Relaxed point defects in Ag24Po5Li8 (P-3)

Each is one defect in a periodic cell, named by the atoms that it adds and removes. Nearby atoms may have rearranged, and its site needn't be the most stable one. Unless it was free, the lattice is the bulk crystal's, which may come from another functional.

One Li vacancy (Ag72Li23Po15), relaxed in r2SCAN:
110
Lattice="-7.4747 -4.3155 0 7.4747 -4.3155 0 0 0 36.4899" pbc="T T T"
Ag 0.838 -7.195 1.177
Ag -1.666 -5.759 1.177
Ag 3.316 -5.759 1.177
Ag -4.154 -4.308 1.178
Ag 0.829 -4.308 1.177
Ag 5.812 -4.308 1.177
Ag -1.654 -2.88 1.177
Ag 3.329 -2.88 1.178
Ag 0.825 -1.444 1.178
Ag 0 -5.754 3.54
Ag -2.492 -1.439 3.539
Ag 2.492 -1.439 3.539
Ag -2.492 -4.316 3.55
Ag 2.491 -4.315 3.55
Ag -4.983 -2.877 3.586
Ag 0 -2.877 3.586
Ag 4.983 -2.877 3.586
Ag 0 0 3.55
Ag -0.817 -7.192 5.947
Ag -3.33 -5.743 5.947
Ag 1.654 -5.743 5.947
Ag -5.819 -4.327 5.947
Ag -0.836 -4.327 5.947
Ag 4.147 -4.327 5.947
Ag -3.309 -2.876 5.947
Ag 1.674 -2.876 5.947
Ag -0.838 -1.428 5.947
Ag 0.805 -7.188 8.32
Ag -1.644 -5.735 8.32
Ag 3.339 -5.734 8.319
Ag -4.143 -4.34 8.319
Ag 0.839 -4.34 8.32
Ag 5.823 -4.34 8.319
Ag -1.687 -2.873 8.319
Ag 3.296 -2.873 8.319
Ag 0.847 -1.418 8.319
Po -4.981 -2.879 10.764
Po 0 -2.874 10.764
Po 4.981 -2.878 10.764
Li 0 -5.754 11.443
Li -2.492 -1.439 11.453
Li 2.492 -1.439 11.453
Li -4.981 -2.878 13.743
Li 0 -2.875 13.743
Li 4.981 -2.878 13.743
Po 0 -5.754 14.428
Po -2.492 -1.439 14.446
Po 2.492 -1.439 14.446
Li 0 -8.621 15.449
Li -2.483 -4.32 15.449
Li 2.483 -4.32 15.449
Li 0 -5.754 17.413
Li -2.492 -1.439 17.422
Li 2.492 -1.439 17.422
Po 0 -8.609 18.305
Po -2.472 -4.327 18.305
Po 2.472 -4.327 18.305
Li -4.943 -2.9 19.258
Li 4.943 -2.9 19.258
Li 0 -2.83 19.258
Li 0 -8.463 21.321
Li -2.346 -4.4 21.321
Li 2.346 -4.4 21.321
Po -4.863 -2.946 22.115
Po 4.863 -2.946 22.115
Po 0 -2.738 22.115
Li -2.492 -1.439 22.629
Li 2.492 -1.439 22.629
Li -2.479 -7.185 24.986
Li 2.478 -7.185 24.986
Li 0 -2.892 24.986
Po 0 -5.754 25.71
Po -2.492 -1.439 25.736
Po 2.492 -1.439 25.735
Ag -0.846 -7.211 28.115
Ag -3.292 -5.758 28.133
Ag 1.684 -5.758 28.115
Ag -5.825 -4.287 28.133
Ag -0.838 -4.293 28.115
Ag 4.142 -4.287 28.135
Ag -3.341 -2.901 28.135
Ag 1.642 -2.901 28.133
Ag -0.801 -1.443 28.135
Ag 0.839 -7.204 30.503
Ag -1.675 -5.755 30.503
Ag 3.305 -5.755 30.502
Ag -4.146 -4.303 30.506
Ag 0.836 -4.303 30.503
Ag 5.821 -4.3 30.502
Ag -1.651 -2.891 30.502
Ag 3.33 -2.889 30.506
Ag 0.816 -1.44 30.506
Ag 0 -5.754 32.864
Ag -2.492 -4.315 32.904
Ag 2.492 -4.316 32.904
Ag -4.983 -2.877 32.914
Ag 0 -2.877 32.914
Ag 4.983 -2.877 32.914
Ag -2.492 -1.439 32.863
Ag 2.492 -1.439 32.867
Ag 0 0 32.904
Ag -0.825 -7.187 35.274
Ag -3.329 -5.752 35.276
Ag 1.654 -5.752 35.274
Ag -5.812 -4.323 35.276
Ag -0.829 -4.323 35.274
Ag 4.154 -4.323 35.275
Ag -3.316 -2.872 35.275
Ag 1.667 -2.872 35.276
Ag -0.838 -1.436 35.275
